Relaxed crystal structures

Ba4CuN3 (P-6m2), relaxed in r2SCAN:
{"group": "P-6m2", "cell": {"a": 7.938, "c": 3.948}, "sites": [["Ba", "1a", 0, 0, 0], ["Ba", "3k", 0.4961, 0.5039, 0.5], ["Cu", "1c", "1/3", "2/3", 0], ["N", "3j", 0.1941, 0.8059, 0]]}

Ba4CuN3 (C2/m), relaxed in r2SCAN:
{"group": "C2/m", "cell": {"a": 13.191, "b": 4.203, "c": 9.471, "beta": 132.78}, "sites": [["Ba", "4i", 0.0873, 0.5, 0.8891], ["Ba", "4i", 0.2576, 0.5, 0.6782], ["Cu", "2c", 0, 0, 0.5], ["N", "2a", 0, 0, 0], ["N", "4i", 0.174, 0, 0.749]]}

Ba4CuN3 (P21/c), relaxed in r2SCAN:
{"group": "P2_1/c", "cell": {"a": 7.256, "b": 7.25, "c": 7.709, "beta": 97.98}, "sites": [["Ba", "4e", 0.0947, 0.6656, 0.176], ["Ba", "4e", 0.3183, 0.1104, 0.1116], ["Cu", "2d", 0.5, 0, 0.5], ["N", "2a", 0, 0, 0], ["N", "4e", 0.2512, 0.0647, 0.4511]]}

Ba4CuN3 (P2/m), relaxed in r2SCAN:
{"group": "P2/m", "cell": {"a": 7.053, "b": 3.991, "c": 30.45, "beta": 92.98}, "sites": [["Ba", "2m", 0.022, 0, 0.0866], ["Ba", "2n", 0.5159, 0.5, 0.0864], ["Ba", "2m", 0.7183, 0, 0.1839], ["Ba", "2n", 0.2092, 0.5, 0.1864], ["Ba", "2m", 0.4943, 0, 0.3227], ["Ba", "2n", 1.0022, 0.5, 0.3199], ["Ba", "2m", 0.1927, 0, 0.4188], ["Ba", "2n", 0.6985, 0.5, 0.4202], ["Cu", "2m", 0.3345, 0, -0.0005], ["Cu", "2n", 0.1653, 0.5, -0.0003], ["N", "2m", 0.3575, 0, 0.1343], ["N", "2n", 0.8641, 0.5, 0.1383], ["N", "2m", 0.0245, 0, 0.2465], ["N", "2m", 0.1825, 0, 0.2654], ["N", "2m", 0.8566, 0, 0.3771], ["N", "2n", 0.3527, 0.5, 0.3713]]}

Ba4CuN3 (C2/m), relaxed in r2SCAN:
{"group": "C2/m", "cell": {"a": 25.059, "b": 4.001, "c": 8.371, "beta": 101.98}, "sites": [["Ba", "4i", 0.0748, 0.5, 0.7989], ["Ba", "4i", 0.0773, 0.5, 0.2951], ["Ba", "4i", 0.1915, 0, 0.0742], ["Ba", "4i", 0.18, 0, 0.6397], ["Cu", "2a", 0, 0, 0], ["Cu", "2c", 0, 0, 0.5], ["N", "4i", 0.0738, 0, 0.0494], ["N", "4i", 0.0743, 0, 0.5358], ["N", "4i", 0.1877, 0.5, 0.858]]}

Ba2CuN2 (I4/mmm), relaxed in r2SCAN:
{"group": "I4/mmm", "cell": {"a": 4.075, "c": 12.951}, "sites": [["Ba", "4e", 0, 0, 0.3502], ["Cu", "2a", 0, 0, 0], ["N", "4e", 0, 0, 0.1381]]}

Ba4CuN3 (P2/m), relaxed in r2SCAN:
{"group": "P2/m", "cell": {"a": 7.014, "b": 3.967, "c": 78, "beta": 91.34}, "sites": [["Ba", "2m", 0.3805, 0, 0.0262], ["Ba", "2n", 0.8881, 0.5, 0.025], ["Ba", "2m", 0.0674, 0, 0.0637], ["Ba", "2n", 0.572, 0.5, 0.0645], ["Ba", "2m", 0.0921, 0, 0.2178], ["Ba", "2n", 0.5997, 0.5, 0.2166], ["Ba", "2m", 0.7787, 0, 0.2553], ["Ba", "2n", 0.2836, 0.5, 0.256], ["Ba", "2m", 0.3312, 0, 0.1654], ["Ba", "2n", 0.8236, 0.5, 0.1666], ["Ba", "2m", 0.6444, 0, 0.1279], ["Ba", "2n", 0.1397, 0.5, 0.1271], ["Ba", "2m", 0.8053, 0, 0.4109], ["Ba", "2n", 0.3136, 0.5, 0.41], ["Ba", "2m", 0.4884, 0, 0.4491], ["Ba", "2n", 0.9943, 0.5, 0.4492], ["Ba", "2m", 0.042, 0, 0.3566], ["Ba", "2n", 0.5353, 0.5, 0.3576], ["Ba", "2m", 0.3562, 0, 0.319], ["Ba", "2n", 0.8514, 0.5, 0.3183], ["Cu", "1g", 0.5, 0, 0.5], ["Cu", "1f", 0, 0.5, 0.5], ["Cu", "2m", 0.8338, 0, 0.4838], ["Cu", "2m", 0.1648, 0, 0.4854], ["Cu", "2n", 0.3339, 0.5, 0.484], ["Cu", "2n", 0.6649, 0.5, 0.4851], ["N", "2m", 0.7351, 0, 0.0479], ["N", "2n", 0.2314, 0.5, 0.0452], ["N", "2m", 0.0779, 0, 0.004], ["N", "2m", 0.4468, 0, 0.2395], ["N", "2n", 0.9431, 0.5, 0.2368], ["N", "2m", 0.7896, 0, 0.1956], ["N", "2m", 0.9766, 0, 0.1437], ["N", "2n", 0.4803, 0.5, 0.1464], ["N", "2m", 0.6338, 0, 0.1876], ["N", "2m", 0.1582, 0, 0.4302], ["N", "2n", 0.6527, 0.5, 0.4286], ["N", "2m", 0.506, 0, 0.3861], ["N", "2m", 0.6881, 0, 0.3352], ["N", "2n", 0.1909, 0.5, 0.3376], ["N", "2m", 0.3485, 0, 0.379]]}

Ba4CuN3 (P2/c), relaxed in r2SCAN:
{"group": "P2/c", "cell": {"a": 9.679, "b": 7.024, "c": 12.126, "beta": 110.43}, "sites": [["Ba", "4g", 0.9588, 0.2467, 0.9799], ["Ba", "4g", 0.3309, 0.2664, 0.0871], ["Ba", "4g", 0.2864, 0.2317, 0.3586], ["Ba", "4g", 0.3419, 0.7345, 0.3084], ["Cu", "2e", 0, -0.0657, 0.25], ["Cu", "2e", 0, 0.4914, 0.25], ["N", "4g", 0.1506, -0.0739, 0.3985], ["N", "4g", 0.1379, 0.4597, 0.1711], ["N", "2b", 0.5, 0.5, 0], ["N", "2f", 0.5, 0.0301, 0.25]]}

Ba4CuN3 (C2/m), relaxed in r2SCAN:
{"group": "C2/m", "cell": {"a": 12.133, "b": 4.345, "c": 9.118, "beta": 113.31}, "sites": [["Ba", "4i", 0.0956, 0, 0.3965], ["Ba", "4i", 0.3293, 0, 0.1737], ["Cu", "2a", 0, 0, 0], ["N", "2d", 0, 0.5, 0.5], ["N", "4i", 0.0755, 0, 0.8617]]}

Ba4CuN3 (P2/m), relaxed in r2SCAN:
{"group": "P2/m", "cell": {"a": 7.085, "b": 4.012, "c": 46.126, "beta": 91.89}, "sites": [["Ba", "2m", 0.3795, 0, 0.0443], ["Ba", "2n", 0.8901, 0.5, 0.042], ["Ba", "2m", 0.0707, 0, 0.1072], ["Ba", "2n", 0.5772, 0.5, 0.1083], ["Ba", "2m", 0.1311, 0, 0.3698], ["Ba", "2n", 0.641, 0.5, 0.3679], ["Ba", "2m", 0.8194, 0, 0.4335], ["Ba", "2n", 0.3264, 0.5, 0.4335], ["Ba", "2m", 0.3712, 0, 0.2782], ["Ba", "2n", 0.8621, 0.5, 0.2804], ["Ba", "2m", 0.681, 0, 0.2152], ["Ba", "2n", 0.1744, 0.5, 0.2143], ["Cu", "1g", 0.5, 0, 0.5], ["Cu", "1f", 0, 0.5, 0.5], ["Cu", "2m", 0.8342, 0, 0.5047], ["Cu", "2n", 0.334, 0.5, 0.5046], ["N", "2m", 0.7382, 0, 0.0806], ["N", "2n", 0.2334, 0.5, 0.0763], ["N", "2m", 0.077, 0, 0.0069], ["N", "2m", 0.4882, 0, 0.4025], ["N", "2n", 0.9814, 0.5, 0.4], ["N", "2m", 0.8314, 0, 0.3286], ["N", "2m", 1.0136, 0, 0.2426], ["N", "2n", 0.5176, 0.5, 0.2462], ["N", "2m", 0.6764, 0, 0.316]]}

Ba4CuN3 (P21/c), relaxed in r2SCAN+rVV10:
{"group": "P2_1/c", "cell": {"a": 7.228, "b": 7.155, "c": 7.654, "beta": 98.15}, "sites": [["Ba", "4e", 0.0967, 0.6663, 0.1791], ["Ba", "4e", 0.3199, 0.1086, 0.1101], ["Cu", "2d", 0.5, 0, 0.5], ["N", "2a", 0, 0, 0], ["N", "4e", 0.2503, 0.0635, 0.4489]]}

Ba4CuN3 (P2/m), relaxed in r2SCAN+rVV10:
{"group": "P2/m", "cell": {"a": 6.997, "b": 3.997, "c": 45.6, "beta": 91.76}, "sites": [["Ba", "2m", 0.3868, 0, 0.044], ["Ba", "2n", 0.8931, 0.5, 0.0423], ["Ba", "2m", 0.0756, 0, 0.1078], ["Ba", "2n", 0.5794, 0.5, 0.1092], ["Ba", "2m", 0.1338, 0, 0.3686], ["Ba", "2n", 0.64, 0.5, 0.3672], ["Ba", "2m", 0.8191, 0, 0.4332], ["Ba", "2n", 0.3237, 0.5, 0.4335], ["Ba", "2m", 0.3586, 0, 0.278], ["Ba", "2n", 0.8538, 0.5, 0.2795], ["Ba", "2m", 0.671, 0, 0.214], ["Ba", "2n", 0.1672, 0.5, 0.2128], ["Cu", "1g", 0.5, 0, 0.5], ["Cu", "1f", 0, 0.5, 0.5], ["Cu", "2m", 0.8343, 0, 0.5055], ["Cu", "2n", 0.3343, 0.5, 0.5056], ["N", "2m", 0.7417, 0, 0.081], ["N", "2n", 0.2388, 0.5, 0.0762], ["N", "2m", 0.0787, 0, 0.0067], ["N", "2m", 0.4872, 0, 0.4023], ["N", "2n", 0.9821, 0.5, 0.3992], ["N", "2m", 0.8281, 0, 0.3279], ["N", "2m", 0.0051, 0, 0.2415], ["N", "2n", 0.5072, 0.5, 0.2457], ["N", "2m", 0.6696, 0, 0.3156]]}

Ba4CuN3 (P-1), relaxed in r2SCAN:
{"group": "P-1", "cell": {"a": 4.051, "b": 14.778, "c": 16.131, "alpha": 114.23, "beta": 97.09, "gamma": 92.49}, "sites": [["Ba", "2i", 0.0049, 0.2299, 0.096], ["Ba", "2i", 0.0956, 0.5246, 0.1855], ["Ba", "2i", 0.1775, 0.8126, 0.2561], ["Ba", "2i", 0.147, 0.2777, 0.3571], ["Ba", "2i", 0.2262, 0.5606, 0.4332], ["Ba", "2i", 0.3071, 0.8503, 0.5182], ["Ba", "2i", 0.3728, 0.0509, 0.8836], ["Ba", "2i", 0.4498, 0.3328, 0.9565], ["Cu", "2i", 0.2919, 0.2981, 0.6452], ["Cu", "2i", 0.3857, 0.6124, 0.7356], ["N", "2i", 0.0958, 0.8024, 0.0845], ["N", "2i", 0.1279, 1.0009, 0.0253], ["N", "2i", 0.2265, 0.2739, 0.5203], ["N", "2i", 0.3173, 0.5956, 0.6129], ["N", "2i", 0.354, 0.3169, 0.7663], ["N", "2i", 0.4555, 0.635, 0.8583]]}
